Relaxed structures: Si0.8125Ge0.1875/Si0.03125Ge0.96875 on Si(001)

Each layer is strained to the substrate's lattice, and an alloy is one quasirandom cell.

A superlattice of the two layers (Ge55Si41), relaxed in r2SCAN:
96
Lattice="7.682 0 0 0 7.682 0 0 0 33.877" pbc="T T T"
Si 3.86 3.845 0.681
Si 7.664 3.845 0.691
Si 0.029 7.68 0.694
Si 3.811 7.679 0.693
Si 5.758 3.864 2.048
Si 1.922 0 2.079
Ge 1.925 3.841 2.074
Ge 5.759 7.658 2.051
Si 1.923 1.898 3.463
Ge 5.76 1.947 3.462
Si 5.76 5.737 3.451
Si 1.922 5.784 3.461
Si 0.024 1.92 4.834
Si 3.817 1.92 4.844
Si 3.846 5.761 4.815
Si 7.678 5.76 4.805
Si 0.003 3.848 6.173
Si 3.839 3.849 6.188
Si 3.846 7.673 6.188
Si 7.678 7.674 6.172
Si 5.77 -0.001 7.544
Si 5.77 3.841 7.544
Si 1.913 3.869 7.527
Si 1.913 7.654 7.527
Ge 1.895 1.925 8.9
Si 5.786 1.917 8.903
Si 1.896 5.758 8.9
Si 5.786 5.765 8.901
Ge 3.868 1.922 10.314
Si 7.658 1.921 10.307
Si 0.003 5.761 10.281
Ge 3.838 5.76 10.284
Si 0.023 7.675 11.648
Si 7.659 3.849 11.651
Si 3.865 3.85 11.7
Si 3.817 7.674 11.693
Si 5.775 3.871 13.047
Ge 5.77 7.65 13.039
Ge 1.908 3.841 13.06
Si 1.909 7.681 13.053
Si 1.909 1.892 14.442
Ge 5.771 1.941 14.444
Si 1.91 5.789 14.443
Si 5.772 5.741 14.453
Si 0.024 1.895 15.831
Si 3.815 1.918 15.799
Si 0.003 5.785 15.813
Si 3.838 5.762 15.78
Ge 0.01 3.844 17.196
Ge 3.83 3.844 17.187
Si 0 7.678 17.196
Ge 3.841 7.677 17.189
Ge 5.788 0 18.624
Ge 5.759 3.841 18.641
Ge 1.894 7.676 18.625
Ge 1.922 3.846 18.659
Ge 1.918 1.913 20.092
Ge 5.764 1.916 20.09
Ge 1.918 5.769 20.1
Ge 5.764 5.766 20.091
Ge 0 1.92 21.549
Ge 3.841 1.917 21.546
Ge 3.843 5.765 21.548
Ge 7.68 5.762 21.551
Ge 3.842 0.001 23.005
Ge 7.681 0.001 23.003
Ge -0.001 3.841 23.002
Ge 3.841 3.841 23.005
Ge 1.92 0 24.456
Ge 5.762 0.001 24.457
Ge 1.916 3.841 24.461
Ge 5.766 3.841 24.462
Ge 1.915 1.918 25.915
Ge 5.767 1.917 25.915
Ge 1.915 5.765 25.915
Ge 5.767 5.765 25.915
Ge -0.001 1.893 27.384
Ge 3.841 1.921 27.359
Ge 0 5.789 27.384
Ge 3.841 5.762 27.36
Si 0.001 0.001 28.811
Ge 3.84 0.001 28.812
Ge 3.843 3.841 28.813
Ge 7.68 3.841 28.812
Ge 1.892 0.002 30.243
Ge 5.79 0.001 30.238
Ge 1.92 3.84 30.26
Ge 5.762 3.841 30.272
Ge 1.917 1.92 31.712
Ge 5.765 1.909 31.713
Ge 1.917 5.763 31.702
Ge 5.765 5.774 31.712
Ge 0.001 1.92 33.177
Ge 3.84 1.914 33.169
Ge 0.006 5.763 33.17
Ge 3.835 5.769 33.162
